Relaxed point defects in Cu2Ga2Al4TeS9 (P1)

Each is one defect in a periodic cell, named by the atoms that it adds and removes. Nearby atoms may have rearranged, and its site needn't be the most stable one. Unless it was free, the lattice is the bulk crystal's, which may come from another functional.

One interstitial S atom (Al12Cu6Ga6S28Te3, charge -2), loosely relaxed in r2SCAN:
55
Lattice="0.1305 -8.6415 -4.9327 -0.0336 2.1955 -9.829 11.8851 -0.0358 0.0046" pbc="T T T"
S 4.123 -5.469 -14.129
S 7.744 -6.467 -13.248
Al 3.438 -4.086 -12.558
S 8.604 -3.498 -12.165
Al 9.481 -6.598 -11.85
S 5.631 -3.447 -11.909
Ga 1.078 -0.853 -11.454
Ga 0.642 -6.554 -11.194
S 10.841 -5.109 -10.984
S 2.419 -5.221 -10.933
Al 4.654 -1.918 -10.646
S 5.567 -6.498 -10.373
S 5.464 0.112 -10.342
Cu 8.356 -3.126 -10.04
S 8.816 -0.956 -9.743
Te 0.577 -2.425 -9.458
Cu 3.529 0.91 -9.409
Cu 3.926 -5.364 -9.26
Al 7.137 -6.576 -8.83
S 4.301 -3.132 -8.797
Al 6.974 0.071 -8.694
S 7.744 -4.44 -8.433
Ga 10.654 -7.663 -8.255
Ga 10.627 -1.148 -8.243
S 11.117 1.028 -8.001
S 11.345 -5.474 -7.806
Al 2.637 -2.119 -7.759
S 3.134 -6.42 -7.425
S 3.007 0.049 -7.342
Al 9.487 -4.324 -7.085
S 6.558 -7.641 -6.958
S 6.458 -1.106 -6.877
S 9.997 -2.263 -6.419
Ga 1.288 -5.364 -6.349
S 1.881 -3.225 -5.955
Al 4.974 -6.437 -5.947
Al 4.786 0.047 -5.902
Cu 8.298 -7.676 -5.451
S 5.534 -4.371 -5.381
Cu 8.174 -1.301 -5.362
S 8.885 -5.416 -5.254
S 8.763 0.903 -4.881
Te 0.564 -0.027 -4.681
Cu 3.713 -3.235 -4.572
Te 0.693 -6.587 -4.218
S 4.254 -1.052 -4.01
Al 7.129 -4.606 -3.721
Ga 10.484 -5.288 -3.53
S 7.615 -2.391 -3.41
S 11.168 -3.087 -3.018
Al 2.591 -0.012 -2.973
S 3.014 -4.015 -2.473
Al 9.317 -2.18 -2.015
S 9.956 -0.111 -1.457
S 1.81 -0.986 -1.098

One interstitial Te atom (Al12Cu6Ga6S27Te4, charge -2), loosely relaxed in r2SCAN:
55
Lattice="0.1305 -8.6415 -4.9327 -0.0336 2.1955 -9.829 11.8851 -0.0358 0.0046" pbc="T T T"
S 4.308 -5.309 -13.816
S 7.81 -6.504 -13.383
Al 2.708 -4.239 -12.719
S 6.389 -3.277 -11.887
Al 9.075 -6.31 -11.579
S 9.851 -4.211 -11.324
S 1.979 -5.461 -11.005
Ga 0.838 -0.533 -10.954
Al 4.835 -2.037 -10.86
S 5.419 -6.418 -10.421
S 5.524 0.056 -10.439
Cu 8.043 -3.263 -10.336
S 8.775 -1.12 -9.894
S 8.415 -7.557 -9.691
Cu 3.668 -5.315 -9.496
Te 0.64 -2.742 -9.548
Cu 3.824 1.099 -9.352
S 4.365 -3.206 -8.989
Te 11.613 0.849 -8.928
Al 7.057 0.022 -8.831
Ga 10.68 -7.623 -8.743
Al 6.823 -6.395 -8.677
Ga 10.607 -1.4 -8.359
S 7.661 -4.336 -8.334
S 11.205 -5.436 -7.889
Al 2.681 -2.246 -7.924
S 3.187 -0.036 -7.477
S 3.187 -6.373 -7.448
S 6.503 -1.122 -7.01
Al 9.392 -4.364 -6.936
S 6.423 -7.551 -6.82
Ga 1.26 -5.299 -6.589
Ga 1.213 1.074 -6.638
S 9.981 -2.275 -6.397
S 10.788 1.258 -6.134
S 1.989 -3.252 -6.046
Al 4.944 0.056 -5.94
Al 4.882 -6.338 -5.794
Cu 8.362 -7.639 -5.556
S 5.487 -4.234 -5.471
Cu 8.168 -1.18 -5.449
S 8.851 -5.422 -4.924
Te 0.618 -6.609 -4.494
Cu 3.688 -3.233 -4.46
Te 0.882 -0.397 -4.433
S 4.515 -1.098 -4.087
Al 7.03 -4.327 -3.87
S 7.69 -2.243 -3.479
Ga 10.577 -5.35 -3.335
Al 2.924 -0.008 -3.016
S 11.196 -3.159 -2.875
S 3.064 -4.229 -2.458
Al 9.348 -2.123 -2.023
S 9.945 0.016 -1.768
S 2.278 -0.949 -1.138

One interstitial Cu atom (Al12Cu7Ga6S27Te3, charge +1), loosely relaxed in r2SCAN:
55
Lattice="0.1305 -8.6415 -4.9327 -0.0336 2.1955 -9.829 11.8851 -0.0358 0.0046" pbc="T T T"
S 4.314 -5.361 -13.831
S 7.8 -6.488 -13.287
Al 2.651 -4.32 -12.725
Cu 6.037 -5.375 -12.292
Al 9.483 -6.443 -11.787
S 6.524 -3.185 -11.779
Ga 1.225 -0.944 -11.398
S 10.046 -4.349 -11.281
S 1.944 -5.359 -10.877
Al 4.861 -2.038 -10.728
S 5.438 0.083 -10.363
S 5.491 -6.424 -10.316
Cu 8.288 -3.264 -10.286
S 8.902 -7.538 -9.804
S 8.817 -1.037 -9.786
Cu 3.681 -5.342 -9.393
Te 0.556 -2.401 -9.394
Cu 3.624 1.09 -9.423
S 4.307 -3.197 -8.897
Al 6.976 0.023 -8.752
Al 7.121 -6.429 -8.731
S 7.744 -4.33 -8.33
Ga 10.66 -7.583 -8.247
Ga 10.554 -1.095 -8.224
S 11.259 -5.385 -7.835
Al 2.647 -2.189 -7.818
S 11.153 1.11 -7.824
S 3.152 -6.43 -7.389
S 3.048 0.066 -7.4
S 6.54 -7.59 -6.903
Al 9.436 -4.291 -6.893
S 6.451 -1.064 -6.876
Ga 1.293 -5.282 -6.489
Ga 1.188 1.197 -6.479
S 10.008 -2.2 -6.353
S 1.922 -3.204 -5.954
Al 4.98 -6.379 -5.862
Al 4.835 0.067 -5.84
Cu 8.317 -7.596 -5.462
S 5.494 -4.269 -5.417
Cu 8.214 -1.124 -5.402
S 8.89 -5.395 -4.888
Te 0.618 -6.753 -4.493
Cu 3.692 -3.208 -4.497
Te 0.53 -0.257 -4.474
S 4.275 -1.045 -3.982
Al 7.091 -4.272 -3.866
S 7.715 -2.184 -3.413
Ga 10.632 -5.435 -3.324
S 11.226 -3.238 -2.914
Al 2.622 -0.036 -2.906
S 3.126 -4.281 -2.482
Al 9.399 -2.146 -1.973
S 9.982 -0.053 -1.445
S 1.889 -1.058 -1.047

One interstitial Ga atom (Al12Cu6Ga7S27Te3, charge +3), relaxed in r2SCAN:
55
Lattice="0.1305 -8.6415 -4.9327 -0.0336 2.1955 -9.829 11.8851 -0.0358 0.0046" pbc="T T T"
S 4.266 -5.325 -13.834
S 7.711 -6.426 -13.307
Ga 2.463 -4.23 -12.719
Al 5.977 -5.306 -12.316
Al 9.479 -6.391 -11.762
S 6.464 -3.141 -11.821
Ga 1.132 -0.859 -11.404
S 9.966 -4.278 -11.313
S 1.844 -5.325 -10.856
Al 4.681 -1.99 -10.753
S 5.41 -6.371 -10.375
S 5.375 0.104 -10.448
Cu 8.236 -3.219 -10.276
S 8.843 -7.512 -9.829
S 8.738 -0.974 -9.81
Cu 3.588 1.088 -9.453
Cu 3.591 -5.269 -9.414
Te 0.473 -2.364 -9.426
S 4.252 -3.145 -8.908
Al 6.87 -0.012 -8.809
Al 7.131 -6.365 -8.747
S 7.653 -4.257 -8.333
Ga 10.608 -7.536 -8.246
Ga 10.488 -1.068 -8.238
S 11.2 -5.333 -7.893
Al 2.549 -2.157 -7.855
S 11.066 1.153 -7.877
S 3.09 -6.375 -7.411
S 2.942 0.11 -7.444
S 6.461 -7.559 -6.976
Al 9.395 -4.232 -6.941
S 6.395 -1.032 -6.901
Ga 1.214 -5.21 -6.528
Ga 1.086 1.238 -6.49
S 9.95 -2.154 -6.363
Al 4.936 -6.298 -5.959
S 1.831 -3.139 -5.978
Al 4.718 0.041 -5.924
Cu 8.231 -7.511 -5.538
S 5.406 -4.203 -5.464
Cu 8.148 -1.114 -5.414
S 8.838 -5.345 -4.934
Te 0.543 -6.741 -4.551
Cu 3.617 -3.106 -4.564
Te 0.445 -0.234 -4.485
Al 7.058 -4.192 -3.99
S 4.237 -0.964 -4.008
Ga 10.582 -5.367 -3.358
S 7.618 -2.135 -3.415
S 11.164 -3.172 -2.96
Al 2.55 0.016 -2.944
S 3.029 -4.18 -2.545
Al 9.339 -2.098 -2.009
S 9.901 -0.004 -1.446
S 1.843 -0.981 -1.062

One interstitial Ga atom (Al12Cu6Ga7S27Te3, charge +1), loosely relaxed in r2SCAN:
55
Lattice="0.1305 -8.6415 -4.9327 -0.0336 2.1955 -9.829 11.8851 -0.0358 0.0046" pbc="T T T"
S 4.175 -5.444 -14.083
S 7.713 -6.452 -13.196
Al 2.761 -4.319 -12.618
Al 9.46 -6.442 -11.803
Ga 5.07 -4.776 -11.743
S 6.666 -3.007 -11.745
Ga 1.184 -0.923 -11.424
S 10.055 -4.358 -11.284
S 1.82 -5.389 -10.84
Al 4.815 -1.981 -10.756
S 5.444 0.108 -10.359
S 5.482 -6.531 -10.166
Cu 8.378 -3.261 -10.217
S 8.943 -7.545 -9.796
S 8.809 -1.004 -9.766
Cu 3.572 0.972 -9.465
Cu 3.587 -5.311 -9.389
Te 0.537 -2.394 -9.413
S 4.309 -3.171 -8.91
Al 7.215 -6.455 -8.684
Al 6.971 0.068 -8.727
S 7.748 -4.331 -8.308
Ga 10.683 -7.598 -8.21
Ga 10.558 -1.084 -8.226
S 11.271 -5.395 -7.822
Al 2.625 -2.183 -7.842
S 11.142 1.108 -7.827
S 3.127 -6.418 -7.42
S 3.034 0.064 -7.385
S 6.588 -7.591 -6.885
Al 9.462 -4.29 -6.89
S 6.451 -1.091 -6.883
Ga 1.291 -5.296 -6.456
S 10.017 -2.195 -6.358
Ga 1.144 1.169 -6.45
S 1.908 -3.197 -5.982
Al 4.975 -6.382 -5.941
Al 4.817 -0.018 -5.834
Cu 8.305 -7.623 -5.362
S 5.465 -4.279 -5.41
Cu 8.222 -1.108 -5.421
S 8.895 -5.393 -4.895
Cu 3.659 -3.181 -4.522
Te 0.511 -0.306 -4.457
Te 0.666 -6.713 -4.418
Al 7.124 -4.224 -3.938
S 4.27 -1.056 -3.942
S 7.703 -2.142 -3.432
Ga 10.632 -5.429 -3.322
S 11.178 -3.226 -2.915
Al 2.599 -0.037 -2.883
S 3.09 -4.209 -2.51
Al 9.374 -2.122 -1.964
S 9.97 -0.042 -1.404
S 1.819 -1.048 -1.033

One interstitial Ga atom (Al12Cu6Ga7S27Te3, charge +2, atomic moments summing to 0.7 μB), loosely relaxed in r2SCAN:
55
Lattice="0.1305 -8.6415 -4.9327 -0.0336 2.1955 -9.829 11.8851 -0.0358 0.0046" pbc="T T T"
S 4.115 -5.303 -13.951
S 7.93 -6.555 -13.316
Al 2.516 -4.254 -12.731
Ga 5.979 -5.424 -12.298
S 6.514 -3.094 -11.755
Al 9.556 -6.457 -11.734
Ga 1.171 -0.911 -11.385
S 10.01 -4.336 -11.264
S 1.931 -5.339 -10.875
Al 4.781 -1.983 -10.705
S 5.431 0.116 -10.342
Cu 8.267 -3.281 -10.242
S 5.441 -6.481 -10.142
S 8.908 -7.538 -9.775
S 8.818 -1.051 -9.774
Cu 3.637 -5.273 -9.381
Te 0.541 -2.394 -9.394
Cu 3.597 1.061 -9.403
S 4.306 -3.16 -8.873
Al 6.979 -0.039 -8.747
Al 7.167 -6.445 -8.645
S 7.703 -4.322 -8.29
Ga 10.672 -7.575 -8.219
Ga 10.554 -1.099 -8.196
S 11.231 -5.365 -7.841
Al 2.617 -2.176 -7.803
S 11.178 1.106 -7.817
S 3.099 -6.402 -7.412
S 3.055 0.075 -7.368
Al 9.423 -4.273 -6.881
S 6.508 -7.587 -6.842
S 6.454 -1.052 -6.839
Ga 1.251 -5.256 -6.488
Ga 1.194 1.205 -6.46
S 10.001 -2.192 -6.325
Al 4.924 -6.307 -5.93
S 1.883 -3.184 -5.941
Al 4.805 0.006 -5.789
Cu 8.315 -7.553 -5.459
S 5.449 -4.222 -5.417
Cu 8.219 -1.119 -5.373
S 8.846 -5.368 -4.873
Te 0.531 -6.734 -4.509
Cu 3.642 -3.188 -4.487
Te 0.513 -0.252 -4.471
Al 7.07 -4.205 -3.903
S 4.259 -1.058 -3.915
S 7.672 -2.137 -3.386
Ga 10.583 -5.407 -3.306
S 11.189 -3.215 -2.913
Al 2.585 -0.028 -2.881
S 3.077 -4.25 -2.47
Al 9.374 -2.129 -1.962
S 9.965 -0.04 -1.424
S 1.852 -1.038 -1.011

One interstitial Al atom (Al13Cu6Ga6S27Te3, charge +3), relaxed in r2SCAN:
55
Lattice="0.1305 -8.6415 -4.9327 -0.0336 2.1955 -9.829 11.8851 -0.0358 0.0046" pbc="T T T"
S 4.355 -5.373 -13.794
S 7.748 -6.49 -13.228
Al 2.646 -4.387 -12.747
Al 9.492 -6.464 -11.836
S 6.495 -3.262 -11.796
Ga 1.179 -0.99 -11.385
S 10.046 -4.385 -11.257
S 1.929 -5.374 -10.873
Al 4.816 -2.194 -10.818
S 5.501 -6.431 -10.358
Cu 8.247 -3.341 -10.308
S 5.377 0.037 -10.34
S 8.81 -1.1 -9.793
Cu 3.709 -5.346 -9.445
Te 0.542 -2.465 -9.381
Cu 3.563 1.156 -9.389
Al 7.157 -6.424 -8.888
S 4.333 -3.201 -8.902
Al 7.098 0.045 -8.712
Ga 10.687 -7.601 -8.255
S 7.713 -4.367 -8.311
Ga 10.575 -1.126 -8.207
S 11.26 -5.403 -7.852
S 11.165 1.078 -7.859
Al 2.647 -2.216 -7.841
S 3.125 -6.437 -7.428
S 3.055 0.037 -7.384
S 6.597 -7.566 -6.886
Al 9.433 -4.327 -6.906
S 6.425 -1.146 -6.938
Ga 1.259 -5.285 -6.468
Ga 1.176 1.196 -6.491
S 9.995 -2.235 -6.342
S 1.938 -3.213 -5.96
Al 4.899 0.121 -5.934
Al 4.816 -6.417 -5.812
S 5.502 -4.321 -5.512
Cu 8.198 -1.095 -5.503
Cu 8.368 -7.651 -5.341
S 8.868 -5.403 -4.878
S 8.808 1.067 -4.895
Te 0.602 -6.793 -4.492
Cu 3.713 -3.341 -4.51
Te 0.525 -0.323 -4.504
S 4.26 -1.097 -3.964
Al 7.001 -4.44 -3.876
S 7.711 -2.21 -3.444
Ga 10.618 -5.496 -3.304
S 11.196 -3.273 -2.948
Al 2.503 -0.018 -2.852
S 3.072 -4.316 -2.507
Al 5.982 -1.092 -2.448
Al 9.48 -2.177 -1.898
S 9.967 -0.064 -1.449
S 1.857 -1.102 -1.023

S in place of one Cu atom (Al12Cu5Ga6S28Te3, charge +1), loosely relaxed in r2SCAN:
54
Lattice="0.1305 -8.6415 -4.9327 -0.0336 2.1955 -9.829 11.8851 -0.0358 0.0046" pbc="T T T"
S 4.283 -5.362 -13.836
S 7.725 -6.455 -13.23
Al 2.687 -4.327 -12.714
S 6.331 -3.299 -12.062
Al 9.413 -6.568 -11.825
Ga 1.269 -0.907 -11.379
S 9.96 -4.38 -11.337
S 1.934 -5.345 -10.862
Al 4.88 -2.026 -10.753
S 8.017 -3.952 -10.588
S 5.469 0.07 -10.371
S 5.529 -6.417 -10.293
S 8.919 -7.534 -9.769
S 8.852 -0.908 -9.755
Cu 3.715 -5.356 -9.414
Te 0.579 -2.384 -9.405
Cu 3.659 1.091 -9.428
S 4.344 -3.197 -8.926
Al 7.074 -6.516 -8.678
Al 7.002 0.071 -8.735
Ga 10.684 -7.567 -8.235
Ga 10.573 -1.069 -8.246
S 7.726 -4.432 -8.114
S 11.299 -5.363 -7.848
Al 2.695 -2.174 -7.832
S 11.175 1.121 -7.799
S 3.162 -6.405 -7.388
S 3.086 0.075 -7.396
S 6.469 -1.066 -6.875
S 6.524 -7.632 -6.822
Al 9.531 -4.277 -6.849
Ga 1.323 -5.275 -6.487
Ga 1.233 1.198 -6.472
S 10.055 -2.173 -6.355
S 1.94 -3.188 -5.973
Al 4.961 -6.394 -5.813
Al 4.883 0.102 -5.814
S 5.482 -4.244 -5.474
Cu 8.301 -7.611 -5.381
Cu 8.244 -1.109 -5.42
S 8.899 -5.371 -4.88
Cu 3.698 -3.193 -4.506
Te 0.553 -0.24 -4.463
Te 0.599 -6.703 -4.435
S 4.285 -1.044 -3.978
Al 7.098 -4.185 -3.95
Ga 10.639 -5.275 -3.372
S 7.745 -2.14 -3.411
S 11.24 -3.148 -2.875
Al 2.652 -0.013 -2.894
S 3.136 -4.268 -2.493
Al 9.393 -2.07 -1.913
S 9.989 0.017 -1.416
S 1.908 -1.021 -1.03

S in place of one Ga atom (Al12Cu6Ga5S28Te3, charge +1), loosely relaxed in r2SCAN:
54
Lattice="0.1305 -8.6415 -4.9327 -0.0336 2.1955 -9.829 11.8851 -0.0358 0.0046" pbc="T T T"
S 4.359 -5.332 -13.817
S 7.772 -6.521 -13.244
Al 2.698 -4.34 -12.714
Al 9.436 -6.47 -11.786
S 6.574 -3.264 -11.842
S 10.057 -4.394 -11.262
S 1.304 -0.438 -11.31
S 1.94 -5.373 -10.855
Al 4.966 -2.117 -10.799
S 5.458 0.032 -10.361
S 5.534 -6.435 -10.349
Cu 8.268 -3.321 -10.323
S 8.898 -7.573 -9.792
S 8.767 -1.066 -9.801
Te 0.632 -2.145 -9.598
Cu 3.732 -5.386 -9.426
Cu 3.829 1.124 -9.249
S 4.338 -3.225 -8.941
Al 7.086 -6.456 -8.741
Al 6.987 0.024 -8.713
S 7.747 -4.361 -8.336
Ga 10.509 -1.05 -8.274
Ga 10.621 -7.59 -8.221
S 11.27 -5.366 -7.868
Al 2.733 -2.165 -7.872
S 11.168 1.102 -7.771
S 3.149 -6.391 -7.39
S 3.079 0.061 -7.324
S 6.514 -7.609 -6.902
Al 9.427 -4.313 -6.899
S 6.433 -1.116 -6.864
Ga 1.267 -5.277 -6.481
S 10.045 -2.21 -6.409
Ga 1.19 1.168 -6.403
S 1.918 -3.173 -6.048
Al 4.97 -6.392 -5.845
Al 4.892 0.073 -5.759
S 5.489 -4.262 -5.499
Cu 8.263 -7.668 -5.425
Cu 8.223 -1.178 -5.428
S 8.819 -5.456 -4.945
Te 0.599 -6.682 -4.453
Cu 3.685 -3.309 -4.507
Te 0.516 -0.308 -4.381
Al 7.047 -4.299 -3.886
S 4.226 -1.088 -3.946
S 7.572 -2.167 -3.468
Ga 10.5 -5.444 -3.322
S 10.939 -3.285 -2.993
Al 2.648 0.038 -2.889
S 3.32 -4.379 -2.538
Al 9.264 -2.173 -2.027
S 9.936 -0.098 -1.442
S 2.058 -0.886 -0.769

S in place of one Al atom (Al11Cu6Ga6S28Te3, charge +1), loosely relaxed in r2SCAN:
54
Lattice="0.1305 -8.6415 -4.9327 -0.0336 2.1955 -9.829 11.8851 -0.0358 0.0046" pbc="T T T"
S 4.332 -5.553 -13.845
S 7.783 -6.495 -13.241
S 2.798 -4.555 -12.937
Al 9.444 -6.433 -11.783
S 6.435 -3.228 -11.789
S 10.055 -4.349 -11.254
Ga 1.257 -0.837 -11.338
S 2.12 -5.436 -11.127
Al 4.837 -1.997 -10.776
S 5.562 -6.403 -10.367
Cu 8.218 -3.295 -10.332
S 5.5 0.092 -10.334
S 8.9 -7.539 -9.785
S 8.808 -1.073 -9.783
Cu 3.72 -5.372 -9.5
Cu 3.624 0.986 -9.475
Te 0.573 -2.389 -9.403
S 4.286 -3.205 -8.94
Al 7.09 -6.426 -8.729
Al 7.019 0.036 -8.708
S 7.74 -4.334 -8.318
Ga 10.627 -7.56 -8.233
Ga 10.534 -1.149 -8.229
S 11.238 -5.368 -7.805
Al 2.649 -2.249 -7.81
S 11.129 1.072 -7.818
S 3.149 -6.372 -7.424
S 3.077 0.001 -7.403
S 6.531 -7.564 -6.854
S 6.459 -1.104 -6.866
Al 9.397 -4.28 -6.849
Ga 1.186 1.07 -6.566
Ga 1.269 -5.28 -6.462
S 10.01 -2.199 -6.326
Al 4.969 -6.327 -5.887
S 1.916 -3.214 -5.919
Al 4.906 0.109 -5.824
Cu 8.29 -7.584 -5.378
S 5.463 -4.245 -5.379
Cu 8.211 -1.123 -5.382
S 8.87 -5.376 -4.84
Te 0.474 -6.871 -4.57
Cu 3.686 -3.128 -4.45
Te 0.541 -0.197 -4.456
S 4.308 -0.983 -3.971
Al 7.047 -4.275 -3.781
S 7.713 -2.178 -3.393
Ga 10.63 -5.395 -3.28
S 11.242 -3.201 -2.865
Al 2.652 0.002 -2.889
S 3.118 -3.954 -2.417
Al 9.387 -2.152 -1.946
S 9.943 -0.03 -1.431
S 1.843 -0.901 -0.995

Te in place of one Cu atom (Al12Cu5Ga6S27Te4, charge +3), loosely relaxed in r2SCAN:
54
Lattice="0.1305 -8.6415 -4.9327 -0.0336 2.1955 -9.829 11.8851 -0.0358 0.0046" pbc="T T T"
S 4.365 -5.341 -13.745
S 7.757 -6.508 -13.22
Al 2.683 -4.346 -12.67
S 3.05 -2.145 -12.16
Al 9.457 -6.48 -11.785
S 6.485 -3.245 -11.791
Ga 1.189 -0.926 -11.417
S 10.036 -4.38 -11.239
S 1.945 -5.383 -10.827
Al 4.886 -2.055 -10.727
S 5.57 -6.297 -10.387
S 5.404 0.081 -10.351
Cu 8.233 -3.324 -10.315
S 8.874 -7.582 -9.787
S 8.783 -1.067 -9.783
Cu 3.772 -5.297 -9.448
Te 0.502 -2.391 -9.434
Cu 3.648 1.158 -9.397
S 4.316 -3.17 -8.855
Al 6.978 0.044 -8.766
Al 7.102 -6.437 -8.744
S 7.783 -4.353 -8.322
Ga 10.61 -7.65 -8.224
Ga 10.525 -1.101 -8.22
S 11.234 -5.458 -7.864
Al 2.598 -2.132 -7.91
S 11.139 1.094 -7.821
S 3.155 -6.369 -7.372
S 3.021 0.09 -7.375
S 6.58 -7.588 -6.872
Al 9.464 -4.326 -6.862
S 6.431 -1.053 -6.859
Ga 1.201 -5.409 -6.482
Ga 1.145 1.198 -6.46
S 9.984 -2.215 -6.341
S 1.521 -3.18 -6.174
Al 4.877 0.253 -5.913
Al 4.943 -6.515 -5.81
S 5.805 -4.403 -5.582
Cu 8.317 -7.699 -5.372
Cu 8.169 -1.175 -5.397
Te 3.885 -2.806 -5.108
S 8.925 -5.441 -4.857
Te 0.634 -6.815 -4.421
Te 0.544 -0.289 -4.438
S 4.496 -0.686 -3.832
Al 7.206 -4.324 -3.749
S 7.726 -2.195 -3.394
Ga 10.652 -5.462 -3.28
S 11.213 -3.244 -2.95
Al 2.569 0.045 -2.837
Al 9.414 -2.176 -1.941
S 9.99 -0.088 -1.39
S 1.908 -1.055 -1.019

Te in place of one Cu atom (Al12Cu5Ga6S27Te4, charge +1), loosely relaxed in r2SCAN:
54
Lattice="0.1305 -8.6415 -4.9327 -0.0336 2.1955 -9.829 11.8851 -0.0358 0.0046" pbc="T T T"
S 4.348 -5.346 -13.779
S 7.779 -6.485 -13.255
Al 2.698 -4.356 -12.649
S 3.09 -2.195 -12.1
Al 9.449 -6.453 -11.802
S 6.481 -3.258 -11.75
Ga 1.221 -0.966 -11.411
S 10.064 -4.375 -11.25
S 1.917 -5.381 -10.82
Al 4.904 -2.09 -10.646
S 5.559 -6.272 -10.38
Cu 8.277 -3.278 -10.33
S 5.425 0.055 -10.323
S 8.883 -7.574 -9.809
S 8.813 -1.063 -9.784
Cu 3.717 -5.339 -9.412
Te 0.563 -2.359 -9.402
Cu 3.64 1.146 -9.411
Al 7.1 -6.41 -8.765
S 4.335 -3.225 -8.79
Al 7.01 0.064 -8.754
S 7.781 -4.335 -8.342
Ga 10.597 -7.645 -8.248
Ga 10.547 -1.113 -8.225
S 11.213 -5.463 -7.852
Al 2.669 -2.154 -7.806
S 11.141 1.086 -7.798
S 3.155 -6.381 -7.369
S 3.038 0.112 -7.392
S 6.563 -7.577 -6.904
Al 9.426 -4.318 -6.868
S 6.448 -1.016 -6.871
Ga 1.195 -5.432 -6.497
Ga 1.172 1.202 -6.475
S 9.987 -2.217 -6.35
S 1.419 -3.21 -6.175
Al 4.901 0.28 -5.925
Al 4.961 -6.481 -5.812
S 5.761 -4.369 -5.554
Cu 8.322 -7.653 -5.417
Cu 8.197 -1.161 -5.396
Te 3.771 -2.821 -5.132
S 8.905 -5.439 -4.858
Te 0.544 -0.268 -4.464
Te 0.645 -6.796 -4.428
S 4.465 -0.701 -3.881
Al 7.151 -4.338 -3.728
S 7.712 -2.215 -3.4
Ga 10.641 -5.468 -3.29
S 11.226 -3.257 -2.936
Al 2.577 0.036 -2.849
Al 9.402 -2.181 -1.957
S 9.986 -0.092 -1.428
S 1.911 -1.075 -1.047

Te in place of one Ga atom (Al12Cu6Ga5S27Te4, charge +1), loosely relaxed in r2SCAN:
54
Lattice="0.1305 -8.6415 -4.9327 -0.0336 2.1955 -9.829 11.8851 -0.0358 0.0046" pbc="T T T"
S 4.379 -5.391 -13.852
S 7.784 -6.492 -13.222
Al 2.771 -4.413 -12.7
S 3.477 -2.268 -12.307
Al 9.459 -6.46 -11.779
S 6.639 -3.286 -11.821
S 10.088 -4.387 -11.245
S 1.964 -5.396 -10.861
Al 5.124 -2.132 -10.674
S 5.538 -6.428 -10.355
Cu 8.315 -3.304 -10.275
S 5.49 0.037 -10.319
S 8.904 -7.562 -9.787
S 8.751 -1.051 -9.754
Te 0.578 -2.311 -9.512
Cu 3.746 -5.383 -9.426
Cu 3.72 1.089 -9.361
S 4.357 -3.24 -8.888
Al 7.085 -6.449 -8.742
Al 6.984 0.055 -8.655
S 7.745 -4.353 -8.322
Ga 10.525 -1.053 -8.266
Ga 10.616 -7.579 -8.216
Al 2.718 -2.165 -7.878
S 11.263 -5.364 -7.841
S 11.173 1.11 -7.804
S 3.157 -6.353 -7.384
S 3.07 0.062 -7.367
S 6.512 -7.601 -6.907
Al 9.426 -4.284 -6.892
S 6.433 -1.111 -6.836
Ga 1.278 -5.261 -6.485
Ga 1.198 1.162 -6.458
S 10.046 -2.188 -6.386
S 1.929 -3.164 -6.025
Al 4.978 -6.385 -5.842
Al 4.877 0.086 -5.78
S 5.484 -4.257 -5.464
Cu 8.247 -7.649 -5.411
Cu 8.233 -1.158 -5.406
S 8.807 -5.423 -4.935
Cu 3.671 -3.251 -4.467
Te 0.643 -6.603 -4.4
Te 0.519 -0.248 -4.404
S 4.212 -1.054 -3.954
Al 7.041 -4.277 -3.852
S 7.506 -2.129 -3.451
Ga 10.458 -5.452 -3.312
S 10.739 -3.21 -2.987
Al 2.642 0.083 -2.889
Te 1.336 -3.019 -2.074
Al 9.107 -2.069 -1.926
S 9.938 -0.049 -1.408
S 1.99 -0.953 -0.939

Te in place of one Al atom (Al11Cu6Ga6S27Te4, charge +1), loosely relaxed in r2SCAN:
54
Lattice="0.1305 -8.6415 -4.9327 -0.0336 2.1955 -9.829 11.8851 -0.0358 0.0046" pbc="T T T"
S 4.445 -5.52 -13.995
S 7.801 -6.49 -13.245
Te 3.112 -4.331 -12.306
Al 9.47 -6.475 -11.8
S 6.406 -3.193 -11.827
Ga 1.175 -0.824 -11.388
S 10.013 -4.371 -11.264
Al 4.89 -1.902 -10.784
S 1.68 -5.637 -10.622
S 5.522 -6.383 -10.386
Cu 8.186 -3.309 -10.36
S 5.489 0.166 -10.345
S 8.916 -7.56 -9.799
S 8.76 -1.078 -9.814
Cu 3.657 -5.414 -9.486
Te 0.545 -2.399 -9.451
Cu 3.595 1.031 -9.484
S 4.242 -3.187 -9.039
Al 7.105 -6.427 -8.779
Al 7.007 0.064 -8.711
S 7.757 -4.342 -8.337
Ga 10.498 -1.158 -8.275
Ga 10.657 -7.619 -8.232
Al 2.636 -2.192 -7.88
S 11.128 1.032 -7.854
S 11.278 -5.435 -7.735
S 3.163 -6.4 -7.394
S 3.033 0.042 -7.418
S 6.588 -7.57 -6.923
Al 9.422 -4.315 -6.869
S 6.426 -1.094 -6.888
Ga 1.101 0.965 -6.479
Ga 1.334 -5.282 -6.431
S 10 -2.217 -6.37
S 1.932 -3.172 -5.996
Al 5.019 -6.364 -5.917
Al 4.865 0.129 -5.859
Cu 8.314 -7.616 -5.409
S 5.496 -4.252 -5.445
Cu 8.202 -1.131 -5.421
S 8.891 -5.406 -4.858
Cu 3.733 -3.066 -4.601
Te 0.49 -0.392 -4.415
Te 0.77 -6.709 -4.331
S 4.309 -0.944 -3.987
Al 7.068 -4.269 -3.849
S 7.699 -2.171 -3.425
Ga 10.621 -5.433 -3.277
S 11.178 -3.227 -2.892
Al 2.612 -0.006 -2.907
S 3.158 -3.841 -2.537
Al 9.356 -2.129 -1.955
S 9.991 -0.049 -1.401
S 1.824 -0.938 -1.011
